Relaxed structures: P-62m Pt2Ge(10-10) on Fm-3m Cu(110)

3 cells of Pt2Ge(10-10) on 8 of Cu(110), with [0001] along [001]; the film is strained by +0.6% and +0.3% in the plane and −0.6% along its normal. The learned potential PET-MAD placed the film on the substrate, for up to three pairs of terminations. DFT then relaxed up to 6 Å on each side of the interface, with the rest of the substrate held and the rest of the film rigid, and the same atoms of each slab alone.

The interface (80 Cu, 18 Ge and 36 Pt atoms), relaxed in r2SCAN+rVV10:
134
Lattice="0 3.5694 0 -20.1915 0 0 0 0 35.84" pbc="T T F"
Cu -18.926 1.783 6.537
Cu -16.402 1.783 6.537
Cu -13.878 1.783 6.537
Cu -11.354 1.783 6.537
Cu -8.83 1.783 6.537
Cu -6.306 1.783 6.537
Cu -3.782 1.783 6.537
Cu -1.258 1.783 6.537
Cu -20.188 3.568 7.672
Cu -17.663 3.568 7.672
Cu -15.14 3.568 7.672
Cu -12.616 3.568 7.672
Cu -10.092 3.568 7.672
Cu -7.568 3.568 7.672
Cu -5.044 3.568 7.672
Cu -2.52 3.568 7.672
Cu -18.925 1.785 8.969
Cu -16.401 1.785 8.969
Cu -13.877 1.785 8.969
Cu -11.353 1.785 8.969
Cu -8.829 1.785 8.969
Cu -6.305 1.785 8.969
Cu -3.781 1.785 8.969
Cu -1.257 1.785 8.969
Cu -17.666 0 10.204
Cu -15.142 0 10.204
Cu -12.618 0 10.204
Cu -10.094 0 10.204
Cu -7.57 0 10.204
Cu -5.047 0 10.204
Cu -2.523 0 10.204
Cu 0.001 0 10.204
Cu -18.93 1.785 11.443
Cu -16.406 1.785 11.443
Cu -13.882 1.785 11.443
Cu -11.358 1.785 11.443
Cu -8.834 1.785 11.443
Cu -6.31 1.785 11.443
Cu -3.786 1.785 11.443
Cu -1.262 1.785 11.443
Cu -20.188 0 12.702
Cu -17.67 0 12.702
Cu -15.142 0 12.706
Cu -12.622 0 12.714
Cu -10.105 0 12.704
Cu -7.578 0 12.71
Cu -5.056 0 12.698
Cu -2.528 0 12.69
Cu -16.415 1.785 13.945
Cu -3.795 1.785 13.931
Cu -1.266 1.785 13.943
Cu -18.937 1.785 13.953
Cu -13.877 1.785 13.979
Cu -11.373 1.785 13.967
Cu -8.849 1.785 13.966
Cu -6.315 1.785 13.957
Cu -17.694 0.001 15.213
Cu -15.159 0.001 15.195
Cu -10.113 0.001 15.204
Cu -7.575 0.001 15.214
Cu -5.043 0.001 15.206
Cu -2.522 0 15.168
Cu -0.02 0.001 15.206
Cu -12.636 0.001 15.251
Cu -16.469 1.786 16.45
Cu -3.745 1.785 16.428
Cu -18.989 1.785 16.475
Cu -13.952 1.786 16.533
Cu -11.381 1.785 16.519
Cu -8.788 1.786 16.502
Cu -6.27 1.786 16.479
Cu -1.264 1.785 16.469
Cu -15.313 0.002 17.643
Cu -10.031 0.001 17.622
Cu -2.488 0.001 17.634
Cu -17.806 0.001 17.675
Cu -12.725 0.001 17.711
Cu -7.43 0.002 17.698
Cu -4.954 0.001 17.655
Cu -0.05 0.001 17.721
Pt -14.508 1.787 19.25
Pt -1.32 1.785 19.219
Pt -8.415 1.788 19.256
Ge -16.608 0.002 19.721
Ge -3.509 0.007 19.72
Ge -10.087 0.003 19.902
Pt -6.066 0.007 19.907
Pt -19.13 0.003 19.965
Pt -12.474 0.004 20.145
Ge -20.109 1.788 21.413
Pt -4.087 1.791 21.401
Pt -1.768 0.004 21.52
Pt -17.438 1.789 21.477
Ge -6.636 1.792 21.517
Ge -13.386 1.789 21.576
Pt -15.187 0.006 21.68
Pt -8.401 0.008 21.699
Pt -10.71 1.789 21.667
Pt -19.14 0.003 23.045
Pt -12.372 0.003 23.122
Pt -5.556 0.006 23.094
Ge -16.754 0.002 23.523
Ge -9.968 0.002 23.544
Ge -3.176 3.568 23.497
Pt -1.094 1.79 23.749
Pt -14.52 1.793 23.861
Pt -7.707 1.797 23.869
Pt -17.859 1.785 25.095
Pt -11.129 1.785 25.095
Pt -4.398 1.785 25.095
Ge -20.085 0.032 25.306
Ge -13.354 0.032 25.306
Ge -6.624 0.032 25.306
Pt -15.698 3.565 25.742
Pt -8.968 3.565 25.742
Pt -2.237 3.565 25.742
Pt -18.654 3.561 27.169
Pt -11.923 3.561 27.169
Pt -5.193 3.561 27.169
Ge -16.723 1.778 27.361
Ge -9.993 1.778 27.361
Ge -3.262 1.778 27.361
Pt -14.197 1.775 27.64
Pt -7.467 1.775 27.64
Pt -0.736 1.775 27.64
Pt -16.086 3.561 28.951
Pt -9.355 3.561 28.951
Pt -2.625 3.561 28.951
Pt -18.41 1.776 29.291
Pt -11.68 1.776 29.291
Pt -4.949 1.776 29.291
Ge -13.501 3.56 29.311
Ge -6.771 3.56 29.311
Ge -0.04 3.56 29.311

The strained slab of P-62m Pt2Ge(10-10) alone (18 Ge and 36 Pt atoms), relaxed in r2SCAN+rVV10:
54
Lattice="0 3.5694 0 -20.1915 0 0 0 0 23.04" pbc="T T F"
Ge -16.906 0.01 6.638
Ge -10.176 0.01 6.639
Ge -3.445 0.01 6.638
Pt -15.127 1.795 6.698
Pt -8.397 1.795 6.698
Pt -1.667 1.795 6.698
Pt -19.433 0.012 7.041
Pt -12.703 0.012 7.041
Pt -5.972 0.012 7.041
Pt -17.537 1.797 8.383
Pt -10.806 1.797 8.383
Pt -4.076 1.797 8.383
Ge -20.136 1.796 8.589
Ge -13.405 1.796 8.589
Ge -6.675 1.796 8.589
Pt -15.292 0.012 8.829
Pt -8.561 0.012 8.83
Pt -1.83 0.012 8.829
Pt -19.097 0.01 10.159
Pt -12.367 0.01 10.16
Pt -5.636 0.01 10.16
Ge -16.756 3.56 10.668
Ge -10.026 3.561 10.669
Ge -3.295 3.559 10.668
Pt -14.502 1.796 10.927
Pt -7.771 1.796 10.927
Pt -1.041 1.796 10.927
Pt -17.871 1.784 12.195
Pt -11.141 1.784 12.195
Pt -4.41 1.784 12.195
Ge -20.096 0.031 12.405
Ge -13.366 0.031 12.405
Ge -6.635 0.031 12.405
Pt -15.71 3.564 12.841
Pt -8.979 3.564 12.841
Pt -2.249 3.564 12.841
Pt -18.666 3.56 14.268
Pt -11.935 3.56 14.268
Pt -5.205 3.56 14.268
Ge -16.735 1.777 14.46
Ge -10.004 1.777 14.46
Ge -3.274 1.777 14.46
Pt -14.209 1.774 14.74
Pt -7.478 1.774 14.74
Pt -0.748 1.774 14.74
Pt -16.097 3.56 16.051
Pt -9.367 3.56 16.051
Pt -2.636 3.56 16.051
Pt -18.422 1.775 16.39
Pt -11.691 1.775 16.39
Pt -4.961 1.775 16.39
Ge -13.513 3.559 16.411
Ge -6.782 3.559 16.411
Ge -0.052 3.559 16.411
